Relaxed point defects in Nd2Pt2O7 (Fd-3m)

Each is one defect in a periodic cell, named by the atoms that it adds and removes. Nearby atoms may have rearranged, and its site needn't be the most stable one. Unless it was free, the lattice is the bulk crystal's, which may come from another functional.

O in place of one Nd atom (Nd15O57Pt16, charge +1), loosely relaxed in r2SCAN:
88
Lattice="0 10.4269 0 -10.4269 0 0 0 0 10.4269" pbc="T T T"
Nd -2.511 7.915 0.046
O -10.171 0.249 0.288
O -1.318 3.924 0.874
O -6.502 9.109 0.875
O -9.352 1.072 1.074
O -6.15 1.299 1.292
O -3.93 3.474 1.289
O -9.128 4.276 1.292
O -6.953 6.497 1.288
O -3.906 6.52 1.288
O -0.862 6.487 1.327
O -3.94 9.565 1.327
O -1.872 1.427 1.417
O -8.999 8.555 1.416
O -6.541 3.886 1.725
O -1.364 9.062 1.865
Pt -2.619 0 2.617
Pt -5.243 2.594 2.591
Nd -0.055 2.564 2.563
Pt -7.833 5.184 2.591
Nd -2.621 5.22 2.604
Nd -5.207 7.806 2.605
Pt 0.001 7.808 2.616
Nd -7.861 10.373 2.564
O -3.933 1.294 3.457
O -9.133 6.494 3.458
O -1.321 0.872 3.922
O -6.538 1.71 3.885
O -8.716 3.888 3.885
O -4.351 3.898 3.897
O -1.285 3.879 3.879
O -6.528 6.076 3.896
O -1.308 6.949 3.91
O -9.554 9.106 3.922
O -6.547 9.141 3.879
O -3.477 9.118 3.91
O -9.129 1.298 4.269
O -3.906 6.52 4.343
Pt -10.425 0.001 5.201
Pt -7.831 2.595 5.182
Nd -2.619 2.606 5.217
Pt -5.217 5.21 5.208
Nd -0.014 5.223 5.221
Nd -7.82 7.807 5.218
Pt -2.595 7.831 5.234
Nd -5.202 10.412 5.222
O -6.528 3.899 6.081
O -1.29 9.137 6.108
O -6.95 1.293 6.492
O -3.906 1.293 6.515
O -0.862 1.33 6.486
O -9.133 3.476 6.492
O -3.906 4.353 6.52
O -9.134 6.521 6.514
O -6.073 6.52 6.521
O -1.716 6.523 6.522
O -3.904 8.71 6.522
O -9.097 9.564 6.486
O -1.31 3.916 6.963
O -6.511 9.116 6.964
Pt -7.807 0.002 7.806
Pt -10.426 2.621 7.806
Nd -5.208 2.605 7.801
Nd -7.822 5.218 7.801
Pt -2.594 5.237 7.832
Pt -5.189 7.832 7.831
Nd -2.517 0.035 7.905
Nd -10.392 7.91 7.905
O -9.015 1.413 8.553
O -3.903 6.524 8.693
O -6.501 0.873 9.104
O -1.377 1.863 9.056
O -9.554 3.926 9.104
O -6.546 3.881 9.141
O -3.473 3.911 9.12
O -1.289 6.105 9.137
O -6.515 6.953 9.119
O -8.564 9.052 9.057
O -4.321 9.137 9.136
O -1.3 9.126 9.126
O -3.939 1.328 9.555
O -9.098 6.488 9.556
Pt -5.223 0.002 10.425
Nd -7.869 2.557 10.356
Pt -2.617 2.617 10.425
Pt -10.424 5.204 10.426
Nd -5.204 5.223 10.412
Pt -7.809 7.811 10.424

O in place of one Nd atom (Nd15O57Pt16, charge -1, atomic moments summing to 1.8 μB), loosely relaxed in r2SCAN:
88
Lattice="0 10.4269 0 -10.4269 0 0 0 0 10.4269" pbc="T T T"
Pt -5.231 0.018 0.025
Pt -10.42 5.204 0.01
Nd -5.219 5.249 0.014
Pt -7.805 7.806 0.011
O -1.59 0.12 0.123
Nd -2.503 8.007 0.096
O -1.304 3.898 0.888
O -6.499 9.103 0.879
O -1.842 1.143 1.145
O -9.184 1.25 1.258
O -6.131 1.308 1.315
O -3.911 3.496 1.341
O -9.115 4.306 1.301
O -6.938 6.511 1.33
O -3.886 6.546 1.3
O -0.848 6.479 1.349
O -9.02 8.542 1.432
O -4.002 9.568 1.416
O -6.522 3.901 1.727
O -1.448 8.934 2.015
Nd -10.418 2.528 2.537
Nd -7.908 10.388 2.517
Pt -5.242 2.608 2.615
Pt -7.817 5.18 2.606
Nd -2.602 5.231 2.615
Pt -10.406 7.79 2.65
Nd -5.216 7.809 2.632
Pt -2.651 10.401 2.686
O -3.912 1.334 3.495
O -9.101 6.496 3.481
O -1.304 0.875 3.906
O -6.519 1.709 3.911
O -8.72 3.866 3.874
O -4.342 3.911 3.917
O -1.3 3.882 3.89
O -6.518 6.077 3.92
O -6.517 9.146 3.91
O -1.277 6.932 3.958
O -9.549 9.092 3.951
O -3.497 9.157 4.002
O -9.112 1.293 4.31
O -3.89 6.528 4.362
Pt -10.42 0.003 5.212
Pt -7.816 2.599 5.188
Nd -2.601 2.608 5.238
Nd -10.421 5.198 5.205
Pt -5.203 5.217 5.223
Nd -7.791 7.82 5.222
Nd -5.218 0.009 5.255
Pt -2.578 7.841 5.268
O -6.519 3.916 6.09
O -1.281 9.154 6.117
O -6.938 1.324 6.521
O -0.848 1.342 6.485
O -9.103 3.48 6.506
O -3.89 4.364 6.535
O -9.086 6.475 6.48
O -6.049 6.533 6.539
O -1.687 6.518 6.523
O -9.085 9.568 6.485
O -3.888 1.299 6.55
O -3.885 8.728 6.551
O -1.276 3.953 6.947
O -6.499 9.129 6.97
Pt -7.804 0.003 7.813
Pt -10.407 2.641 7.798
Nd -5.215 2.628 7.816
Nd -7.791 5.218 7.829
Pt -2.577 5.262 7.846
Pt -5.17 7.845 7.851
Nd -10.32 7.863 7.869
Nd -2.51 0.083 8.007
O -9.028 1.417 8.545
O -3.885 6.546 8.722
O -1.459 2.006 8.932
O -1.382 8.918 8.925
O -8.57 9.023 9.031
O -6.499 0.866 9.111
O -9.549 3.942 9.1
O -6.5 6.955 9.134
O -6.521 3.902 9.156
O -3.499 3.999 9.164
O -1.28 6.105 9.159
O -4.319 9.16 9.168
O -4.004 1.41 9.567
O -9.087 6.479 9.57
Nd -7.91 2.507 10.392
Pt -2.652 2.68 10.406

O in place of one Nd atom (Nd15O57Pt16, charge -3), loosely relaxed in r2SCAN:
88
Lattice="0 10.4269 0 -10.4269 0 0 0 0 10.4269" pbc="T T T"
Nd -2.512 7.917 0.044
O -1.357 3.931 0.85
O -6.496 9.068 0.849
O -9.353 1.07 1.07
O -6.093 1.258 1.255
O -1.858 1.338 1.337
O -3.944 3.477 1.302
O -9.168 4.332 1.254
O -6.946 6.482 1.301
O -3.921 6.507 1.267
O -0.89 6.465 1.318
O -9.084 8.569 1.342
O -3.961 9.538 1.318
O -6.508 3.919 1.685
O -1.445 8.981 1.843
O -8.468 1.959 1.951
Nd -0.147 2.494 2.495
Nd -7.928 10.278 2.498
Pt -5.263 2.582 2.581
Pt -7.847 5.166 2.578
Nd -2.633 5.205 2.585
Nd -5.224 7.793 2.588
Pt -0.021 7.772 2.613
Pt -2.652 10.403 2.615
O -3.945 1.301 3.471
O -9.126 6.48 3.474
O -1.359 0.846 3.929
O -6.513 1.675 3.911
O -8.751 3.911 3.908
O -4.373 3.888 3.887
O -1.33 3.874 3.875
O -6.54 6.051 3.887
O -1.333 6.899 3.92
O -9.583 9.066 3.929
O -6.55 9.096 3.876
O -3.529 9.093 3.92
O -9.169 1.257 4.326
O -3.929 6.497 4.319
Pt -7.845 2.581 5.16
Nd -2.636 2.587 5.203
Pt -5.234 5.192 5.191
Nd -0.022 5.194 5.193
Nd -7.839 7.794 5.2
Pt -2.626 7.801 5.225
Nd -5.234 10.404 5.192
Pt -0.025 10.401 5.208
O -6.538 3.888 6.056
O -1.324 9.103 6.11
O -6.945 1.302 6.475
O -3.921 1.269 6.507
O -0.888 1.319 6.463
O -9.124 3.48 6.475
O -3.93 4.323 6.497
O -9.157 6.508 6.507
O -6.105 6.496 6.496
O -1.729 6.506 6.504
O -3.921 8.7 6.502
O -9.109 9.536 6.464
O -1.333 3.922 6.904
O -6.505 9.093 6.907
Nd -5.224 2.588 7.794
Pt -0.023 2.619 7.768
Nd -7.836 5.201 7.793
Pt -2.628 5.228 7.798
Pt -5.196 7.796 7.794
Pt -7.811 10.406 7.767
Nd -2.508 0.045 7.915
Nd -10.381 7.918 7.919
O -9.074 1.355 8.551
O -3.925 6.501 8.694
O -1.441 1.837 8.98
O -8.591 8.994 8.989
O -6.494 0.842 9.063
O -9.584 3.934 9.063
O -6.55 3.876 9.094
O -3.527 3.922 9.092
O -1.325 6.103 9.103
O -6.504 6.902 9.091
O -4.324 9.101 9.102
O -1.303 9.124 9.125
O -3.959 1.319 9.533
O -9.107 6.468 9.53
Nd -7.93 2.498 10.266
Pt -2.649 2.617 10.401
Nd -5.237 5.189 10.406
Pt -0.022 5.214 10.402
Pt -7.812 7.774 10.404
Pt -5.215 10.404 10.402

O in place of one Nd atom (Nd15O57Pt16, charge -2, atomic moments summing to 0.9 μB), loosely relaxed in r2SCAN:
88
Lattice="0 10.4269 0 -10.4269 0 0 0 0 10.4269" pbc="T T T"
Nd -2.515 7.911 0.024
O -1.358 3.928 0.845
O -6.498 9.068 0.845
O -9.35 1.076 1.074
O -6.093 1.256 1.253
O -3.944 3.473 1.294
O -9.171 4.333 1.252
O -6.954 6.482 1.293
O -3.915 6.511 1.262
O -0.889 6.469 1.311
O -3.957 9.537 1.311
O -1.882 1.369 1.369
O -9.057 8.545 1.37
O -6.514 3.913 1.691
O -1.445 8.981 1.86
O -8.466 1.96 1.954
Nd -0.136 2.511 2.51
Nd -7.915 10.292 2.51
Pt -5.26 2.574 2.574
Pt -7.853 5.166 2.574
Nd -2.638 5.201 2.585
Nd -5.225 7.787 2.585
Pt -0.023 7.775 2.608
Pt -2.652 10.404 2.608
O -3.943 1.293 3.461
O -9.134 6.484 3.461
O -1.358 0.841 3.928
O -6.514 1.679 3.912
O -8.748 3.912 3.912
O -4.375 3.884 3.884
O -1.331 3.881 3.881
O -6.543 6.051 3.884
O -1.331 6.91 3.913
O -9.585 9.068 3.928
O -6.545 9.095 3.881
O -3.517 9.096 3.913
O -9.171 1.255 4.327
O -3.929 6.497 4.317
Pt -7.852 2.575 5.165
Nd -2.637 2.588 5.2
Pt -5.236 5.19 5.188
Nd -0.02 5.195 5.193
Nd -7.839 7.789 5.201
Pt -2.625 7.802 5.223
Nd -5.232 10.407 5.193
Pt -0.026 10.401 5.208
O -6.541 3.886 6.057
O -1.325 9.101 6.108
O -6.955 1.296 6.483
O -3.917 1.267 6.506
O -0.89 1.313 6.466
O -9.13 3.472 6.483
O -3.928 4.325 6.496
O -9.16 6.51 6.505
O -6.101 6.499 6.496
O -1.729 6.506 6.504
O -3.92 8.698 6.504
O -9.114 9.537 6.466
O -1.327 3.915 6.916
O -6.512 9.099 6.916
Nd -5.221 2.59 7.788
Pt -0.022 2.608 7.771
Nd -7.837 5.207 7.787
Pt -2.623 5.224 7.8
Pt -5.203 7.803 7.8
Pt -7.818 10.404 7.771
Nd -2.518 0.024 7.908
Nd -10.402 7.909 7.908
O -9.062 1.365 8.533
O -3.92 6.506 8.682
O -1.454 1.859 8.969
O -8.568 8.973 8.97
O -6.498 0.841 9.066
O -9.585 3.928 9.066
O -6.547 3.88 9.096
O -3.518 3.917 9.096
O -1.325 6.105 9.101
O -6.51 6.909 9.095
O -4.322 9.101 9.101
O -1.278 9.149 9.147
O -3.959 1.313 9.529
O -9.113 6.468 9.529
Nd -7.919 2.508 10.285
Pt -2.654 2.608 10.403
Nd -5.232 5.195 10.406
Pt -0.026 5.209 10.399
Pt -7.819 7.773 10.403
Pt -5.217 10.401 10.399

O in place of one Pt atom (Nd16O57Pt15, charge -2), loosely relaxed in r2SCAN:
88
Lattice="0 10.4269 0 -10.4269 0 0 0 0 10.4269" pbc="T T T"
Pt -2.587 2.607 0.015
Nd -5.222 5.205 0.024
Pt -0.012 5.22 0.002
Pt -7.82 7.84 0.015
Nd -2.621 7.806 0.009
Pt -5.207 10.415 0.002
O -1.304 3.914 0.891
O -6.513 9.123 0.891
O -9.121 1.306 1.303
O -6.135 1.284 1.268
O -1.71 1.274 1.285
O -3.907 3.465 1.302
O -9.144 4.292 1.268
O -6.962 6.52 1.301
O -3.926 6.502 1.293
O -0.892 6.501 1.331
O -9.153 8.717 1.285
O -3.926 9.535 1.331
O -6.522 3.905 1.716
O -1.307 9.121 1.729
Pt -5.202 2.557 2.576
Nd -0.036 2.598 2.596
Pt -7.87 5.226 2.575
Pt -0.007 7.822 2.61
Nd -7.829 10.39 2.596
Pt -2.606 10.42 2.61
Nd -2.687 5.245 2.727
Nd -5.182 7.741 2.727
O -3.926 1.262 3.47
O -9.166 6.501 3.47
O -1.308 0.87 3.915
O -6.536 1.685 3.872
O -4.309 3.753 3.863
O -8.742 3.892 3.872
O -1.306 3.904 3.922
O -6.674 6.119 3.862
O -1.248 6.952 3.947
O -9.557 9.119 3.915
O -6.523 9.121 3.922
O -3.475 9.179 3.947
O -3.816 6.611 4.216
O -9.151 1.276 4.315
O -5.867 4.559 4.764
Nd -5.223 0.013 5.212
Pt -7.846 2.581 5.167
Nd -10.414 5.204 5.212
Pt -2.594 7.833 5.19
Pt -0.005 10.421 5.225
Nd -2.647 2.681 5.281
Nd -7.745 7.78 5.28
O -6.505 3.921 5.83
O -1.293 9.134 6.154
O -3.911 1.263 6.521
O -0.863 1.321 6.521
O -6.928 1.367 6.532
O -9.06 3.499 6.532
O -9.164 6.517 6.52
O -1.735 6.49 6.498
O -3.937 8.693 6.498
O -9.106 9.564 6.52
O -3.8 4.153 6.665
O -6.273 6.627 6.665
O -1.221 3.952 6.969
O -6.474 9.206 6.969
Pt -7.808 0.029 7.825
Pt -10.399 2.619 7.825
Nd -0.033 7.822 7.806
Nd -2.604 10.393 7.806
Nd -5.094 2.656 7.851
Pt -2.583 5.185 7.851
Nd -7.771 5.334 7.85
Pt -5.242 7.844 7.851
O -9.127 1.3 8.715
O -3.934 6.493 8.701
O -6.502 0.881 9.127
O -1.298 1.737 9.11
O -9.547 3.925 9.127
O -6.514 3.913 9.08
O -1.289 6.163 9.14
O -8.69 9.129 9.109
O -4.263 9.138 9.14
O -1.301 9.125 9.146
O -3.454 3.957 9.221
O -6.47 6.973 9.22
O -3.906 1.319 9.55
O -9.108 6.521 9.55
Nd -10.425 0.002 10.422
Nd -7.819 2.608 10.408

O in place of one Pt atom (Nd16O57Pt15, charge -4), loosely relaxed in r2SCAN:
88
Lattice="0 10.4269 0 -10.4269 0 0 0 0 10.4269" pbc="T T T"
Nd -10.425 0.006 0.022
Pt -2.625 2.621 0.031
Pt -0.025 5.22 0.02
Pt -7.847 7.823 0.009
Pt -5.211 10.42 0.001
Nd -5.283 5.218 0.229
O -1.349 3.933 0.911
O -6.512 9.102 0.888
O -6.162 1.243 1.288
O -9.137 1.309 1.329
O -1.714 1.288 1.299
O -3.964 3.441 1.324
O -9.224 4.267 1.304
O -7.062 6.515 1.293
O -3.774 6.547 1.255
O -0.859 6.519 1.341
O -9.14 8.716 1.306
O -3.854 9.564 1.284
O -6.668 3.725 1.737
O -1.263 9.125 1.75
Pt -2.576 -0.001 2.622
Pt -5.218 2.514 2.629
Nd -0.062 2.626 2.615
Pt -7.899 5.143 2.565
Pt -10.406 7.813 2.634
Nd -5.068 7.9 2.64
Nd -7.831 10.417 2.636
O -5.323 5.669 2.781
Nd -2.939 5.207 2.917
O -3.95 1.193 3.471
O -9.074 6.52 3.503
O -6.435 5.802 3.723
O -8.747 3.877 3.937
O -1.318 3.934 3.939
O -9.534 9.114 3.939
O -6.504 9.11 3.93
O -1.31 0.873 3.952
O -6.532 1.666 3.955
O -4.255 3.599 3.977
O -1.246 6.97 3.976
O -3.426 9.217 3.991
O -9.147 1.28 4.278
O -3.846 6.762 4.347
Nd -0.007 5.227 5.216
Pt -10.403 10.425 5.237
Nd -5.219 0.014 5.258
Pt -7.858 2.57 5.266
Nd -2.649 2.667 5.291
Nd -7.681 7.739 5.273
Pt -2.553 7.886 5.252
O -6.664 3.818 6.238
O -1.232 9.163 6.214
O -6.95 1.267 6.522
O -0.861 1.3 6.547
O -9.186 3.468 6.504
O -9.122 6.512 6.512
O -1.714 6.516 6.538
O -9.044 9.531 6.481
O -3.931 1.287 6.562
O -3.772 4.238 6.631
O -6.22 6.632 6.634
O -3.903 8.726 6.555
O -1.235 3.96 6.996
O -6.475 9.177 6.989
Nd -5.192 2.797 7.723
Pt -7.813 -0.001 7.835
Pt 0.001 2.61 7.843
Nd -7.703 5.225 7.763
Nd -10.399 7.822 7.816
Nd -2.619 0.015 7.857
Pt -2.586 5.198 7.878
Pt -5.228 7.833 7.875
O -9.151 1.272 8.709
O -3.935 6.493 8.733
O -6.525 0.873 9.139
O -9.56 3.916 9.135
O -1.256 6.172 9.134
O -8.709 9.136 9.127
O -1.256 9.155 9.119
O -1.307 1.745 9.159
O -6.491 3.947 9.21
O -3.488 3.965 9.226
O -6.486 6.95 9.214
O -4.258 9.13 9.16
O -3.923 1.32 9.558
O -9.128 6.514 9.559
Nd -7.83 2.577 10.392
Nd -2.541 7.773 10.398

O in place of one Pt atom (Nd16O57Pt15, charge -1, atomic moments summing to 0.9 μB), loosely relaxed in r2SCAN:
88
Lattice="0 10.4269 0 -10.4269 0 0 0 0 10.4269" pbc="T T T"
Pt -2.587 2.608 0.014
Nd -5.224 5.203 0.028
Pt -0.013 5.22 0.001
Pt -7.819 7.84 0.014
Nd -2.615 7.812 0.011
Pt -5.208 10.414 0.001
O -1.303 3.914 0.891
O -6.513 9.123 0.891
O -9.121 1.306 1.302
O -6.126 1.286 1.269
O -1.714 1.274 1.286
O -3.908 3.463 1.301
O -9.142 4.301 1.269
O -6.964 6.518 1.301
O -3.924 6.503 1.289
O -0.889 6.503 1.329
O -9.153 8.713 1.286
O -3.924 9.538 1.329
O -6.52 3.907 1.729
O -1.307 9.12 1.736
Pt -5.203 2.559 2.579
Nd -0.038 2.596 2.596
Pt -7.868 5.224 2.579
Pt -0.009 7.822 2.61
Nd -7.831 10.389 2.596
Pt -2.605 10.419 2.61
Nd -2.68 5.241 2.715
Nd -5.186 7.747 2.715
O -3.929 1.259 3.46
O -9.168 6.499 3.46
O -1.311 0.867 3.916
O -6.536 1.689 3.873
O -4.312 3.751 3.865
O -8.738 3.891 3.873
O -1.308 3.905 3.924
O -6.676 6.114 3.865
O -9.56 9.116 3.916
O -6.522 9.119 3.924
O -1.249 6.957 3.952
O -3.47 9.178 3.952
O -3.814 6.613 4.212
O -9.151 1.276 4.318
O -5.859 4.568 4.773
Nd -5.226 0.016 5.21
Pt -7.845 2.582 5.167
Nd -10.411 5.201 5.21
Pt -2.605 7.822 5.196
Pt -0.005 10.422 5.225
Nd -2.642 2.675 5.278
Nd -7.752 7.785 5.277
O -6.505 3.922 5.831
O -1.297 9.13 6.14
O -3.91 1.265 6.521
O -0.859 1.322 6.521
O -6.928 1.366 6.532
O -9.061 3.499 6.532
O -9.163 6.517 6.52
O -1.743 6.492 6.5
O -3.935 8.684 6.5
O -9.104 9.567 6.521
O -3.797 4.159 6.664
O -6.268 6.63 6.663
O -1.222 3.957 6.985
O -6.47 9.205 6.985
Pt -7.807 0.028 7.826
Pt -10.399 2.62 7.826
Pt -2.593 5.19 7.841
Pt -5.237 7.834 7.841
Nd -0.028 7.828 7.81
Nd -2.598 10.398 7.81
Nd -5.1 2.648 7.857
Nd -7.779 5.328 7.856
O -9.127 1.3 8.705
O -3.932 6.495 8.682
O -6.503 0.878 9.128
O -1.298 1.739 9.111
O -9.549 3.924 9.128
O -6.514 3.914 9.082
O -1.292 6.152 9.135
O -8.688 9.129 9.111
O -4.275 9.134 9.136
O -1.302 9.125 9.144
O -3.45 3.961 9.218
O -6.466 6.977 9.218
O -3.905 1.318 9.551
O -9.109 6.522 9.551
Nd 0.001 0.001 10.422
Nd -7.82 2.607 10.41

O in place of one Pt atom (Nd16O57Pt15, charge -3, atomic moments summing to 0.9 μB), loosely relaxed in r2SCAN:
88
Lattice="0 10.4269 0 -10.4269 0 0 0 0 10.4269" pbc="T T T"
Pt -2.589 2.601 0.007
Nd -5.218 5.209 0.021
Pt -0.009 5.215 0.004
Pt -7.827 7.838 0.007
Nd -2.618 7.81 0.005
Pt -5.212 10.418 0.004
O -1.311 3.914 0.887
O -6.513 9.116 0.886
O -3.937 3.454 1.242
O -6.973 6.49 1.242
O -9.125 1.302 1.298
O -6.159 1.278 1.277
O -1.71 1.281 1.289
O -9.149 4.268 1.277
O -3.92 6.507 1.285
O -0.886 6.514 1.313
O -9.146 8.717 1.289
O -3.913 9.541 1.313
O -6.508 3.92 1.714
O -1.298 9.129 1.723
Pt -5.183 2.569 2.568
Nd -0.021 2.608 2.604
Pt -7.858 5.245 2.568
Pt -0.006 7.821 2.605
Nd -7.819 10.406 2.604
Pt -2.606 10.421 2.605
Nd -2.697 5.231 2.725
Nd -5.196 7.73 2.725
O -3.947 1.237 3.457
O -9.19 6.481 3.457
O -4.165 3.765 3.764
O -6.662 6.263 3.764
O -1.318 0.873 3.915
O -6.521 1.702 3.897
O -8.725 3.906 3.897
O -1.273 3.914 3.923
O -1.247 6.957 3.947
O -9.554 9.109 3.915
O -6.513 9.154 3.923
O -3.47 9.18 3.947
O -3.808 6.619 4.227
O -9.156 1.271 4.281
O -5.911 4.516 5.025
Nd -5.221 0.016 5.218
Pt -7.866 2.561 5.203
Nd -2.696 2.712 5.227
Nd -10.411 5.206 5.218
Nd -7.715 7.731 5.226
Pt -2.589 7.839 5.188
Pt -0.005 10.422 5.215
O -6.586 3.841 6.036
O -1.286 9.141 6.157
O -6.942 1.327 6.536
O -3.909 1.279 6.518
O -0.865 1.32 6.512
O -9.1 3.485 6.537
O -9.148 6.519 6.517
O -1.728 6.497 6.501
O -3.93 8.699 6.501
O -9.107 9.562 6.512
O -3.803 4.164 6.676
O -6.263 6.624 6.675
O -1.231 3.948 6.969
O -6.479 9.196 6.969
Pt -7.816 0.016 7.825
Pt -10.411 2.611 7.825
Nd -7.769 5.328 7.85
Nd -0.018 7.829 7.793
Nd -2.598 10.409 7.793
Nd -5.1 2.659 7.851
Pt -2.579 5.188 7.851
Pt -5.24 7.848 7.851
O -9.128 1.299 8.714
O -3.927 6.5 8.704
O -6.511 0.875 9.128
O -1.295 1.72 9.116
O -9.552 3.916 9.128
O -6.516 3.912 9.093
O -1.278 6.165 9.136
O -8.707 9.132 9.116
O -4.262 9.149 9.136
O -1.3 9.127 9.134
O -3.449 3.951 9.208
O -6.476 6.978 9.207
O -3.908 1.314 9.547
O -9.113 6.519 9.547
Nd 0.001 0.001 10.425
Nd -7.815 2.612 10.422

Nd in place of one O atom (Nd17O55Pt16, charge +1), loosely relaxed in r2SCAN:
88
Lattice="0 10.4269 0 -10.4269 0 0 0 0 10.4269" pbc="T T T"
O -1.275 3.937 0.864
O -6.541 9.223 0.859
O -3.752 9.637 1.1
O -3.864 3.594 1.25
O -0.867 6.532 1.247
O -9.004 1.255 1.349
O -1.618 1.344 1.264
O -9.123 4.342 1.291
O -6.952 6.509 1.3
O -3.911 6.555 1.313
O -9.182 8.642 1.275
O -6.572 3.925 1.641
O -1.249 9.13 1.724
Nd -5.357 0.216 2.389
Pt -5.205 2.796 2.54
Pt -2.485 0.046 2.56
Nd -10.389 2.657 2.561
Pt -7.84 5.194 2.596
Nd -2.579 5.211 2.601
Pt -0.043 7.751 2.609
Nd -5.315 7.543 2.694
Nd -8.362 10.181 2.853
O -3.753 1.506 3.398
O -9.133 6.487 3.491
O -6.543 1.746 3.806
O -3.534 9.21 3.82
O -1.248 0.881 3.903
O -8.694 3.901 3.905
O -1.246 3.9 3.882
O -1.332 6.908 3.903
O -6.574 9.168 3.866
O -6.551 6.034 3.967
O -4.111 4.119 4.055
O -9.715 8.908 4.125
O -9.184 1.332 4.39
O -3.964 6.607 4.373
Pt -7.8 2.608 5.196
Nd -2.612 2.671 5.208
Nd -10.422 5.204 5.213
Pt -2.62 7.854 5.178
Pt -5.171 5.239 5.284
Nd -7.795 7.735 5.298
Pt -0.044 10.423 5.282
Nd -5.312 10.336 5.491
O -6.465 3.874 6.083
O -1.333 9.129 6.125
O -3.964 8.656 6.426
O -6.953 1.301 6.519
O -3.91 1.292 6.478
O -0.867 1.359 6.501
O -9.074 3.498 6.519
O -9.134 6.495 6.538
O -1.734 6.55 6.482
O -9.134 9.541 6.547
O -3.907 4.362 6.583
O -6.197 6.465 6.567
O -1.255 3.941 6.933
O -6.551 9.065 6.999
Pt -7.84 0.009 7.838
Nd -2.578 0.005 7.823
Pt -10.396 2.622 7.806
Nd -5.176 2.643 7.809
Nd -7.822 5.189 7.842
Pt -2.569 5.227 7.806
Pt -5.172 7.749 7.795
Nd -10.423 7.818 7.83
O -9.123 1.313 8.69
O -3.908 6.449 8.67
O -4.112 8.979 8.912
O -6.569 0.964 9.104
O -1.274 1.743 9.097
O -6.49 3.906 9.126
O -3.436 3.927 9.105
O -1.257 6.099 9.093
O -8.694 9.128 9.134
O -1.246 9.149 9.134
O -9.517 3.869 9.164
O -6.467 6.948 9.157
O -3.864 1.356 9.44
O -9.075 6.512 9.533
Pt -5.204 0.067 10.239
Nd -10.391 0.043 10.378
Nd -7.791 2.608 10.421
Pt -2.567 2.64 10.393
Pt -10.397 5.226 10.411
Nd -5.176 5.222 10.389
Pt -7.801 7.835 10.424
Nd -2.615 7.825 10.361

Nd in place of one O atom (Nd17O55Pt16, charge +3), loosely relaxed in r2SCAN:
88
Lattice="0 10.4269 0 -10.4269 0 0 0 0 10.4269" pbc="T T T"
Pt -7.8 7.849 0.016
O -1.27 3.935 0.843
O -6.495 9.26 0.889
O -3.693 9.705 1.062
O -1.599 1.36 1.244
O -3.868 3.613 1.212
O -9.005 1.269 1.335
O -9.122 4.345 1.271
O -6.963 6.497 1.302
O -0.87 6.536 1.253
O -3.927 6.569 1.324
O -9.163 8.653 1.297
O -6.542 3.924 1.659
O -1.222 9.135 1.725
Nd -5.234 0.064 2.546
Pt -2.436 0.065 2.54
Pt -5.168 2.776 2.489
Nd -10.385 2.655 2.569
Pt -7.857 5.174 2.595
Nd -2.545 5.226 2.561
Pt -0.033 7.758 2.613
Nd -5.355 7.428 2.76
Nd -8.295 10.211 2.819
O -3.689 1.548 3.324
O -9.152 6.461 3.48
O -6.494 1.72 3.772
O -3.518 9.216 3.818
O -1.221 0.88 3.896
O -8.702 3.878 3.897
O -1.287 3.901 3.877
O -4.276 4.019 3.933
O -1.339 6.922 3.899
O -6.538 9.126 3.909
O -6.626 5.99 4.02
O -9.677 8.938 4.094
O -9.162 1.306 4.379
O -3.917 6.513 4.368
Pt -7.801 2.589 5.184
Nd -2.593 2.626 5.203
Nd -0.015 5.195 5.215
Pt -2.622 7.842 5.19
Pt -5.205 5.19 5.258
Nd -7.851 7.735 5.295
Pt -0.033 10.417 5.274
Nd -5.355 10.267 5.611
O -6.505 3.882 6.082
O -1.339 9.133 6.112
O -6.963 1.302 6.535
O -3.928 1.281 6.465
O -0.869 1.352 6.496
O -9.079 3.481 6.493
O -3.871 4.348 6.51
O -9.156 6.488 6.545
O -1.73 6.553 6.479
O -3.915 8.663 6.522
O -6.121 6.465 6.568
O -9.153 9.552 6.572
O -1.273 3.936 6.926
O -6.629 9.008 7.045
Nd -2.544 0.043 7.807
Pt -10.402 2.632 7.795
Nd -5.173 2.68 7.775
Nd -7.83 5.199 7.834
Pt -2.572 5.238 7.794
Pt -5.205 7.774 7.844
Nd -0.014 7.818 7.838
Pt -7.858 0.009 7.859
O -9.121 1.334 8.687
O -3.87 6.523 8.684
O -4.276 9.099 9.015
O -6.542 0.945 9.108
O -1.269 1.762 9.097
O -9.527 3.902 9.13
O -6.488 3.912 9.121
O -3.439 3.942 9.089
O -1.273 6.106 9.096
O -1.287 9.155 9.132
O -6.505 6.95 9.151
O -8.703 9.136 9.155
O -3.868 1.391 9.421
O -9.078 6.539 9.551
Pt -5.17 0.114 10.259
Nd -10.385 0.037 10.376
Nd -7.846 2.647 10.384
Pt -2.558 2.653 10.377
Pt -10.402 5.237 10.399
Nd -5.171 5.258 10.351
Nd -2.592 7.829 10.406
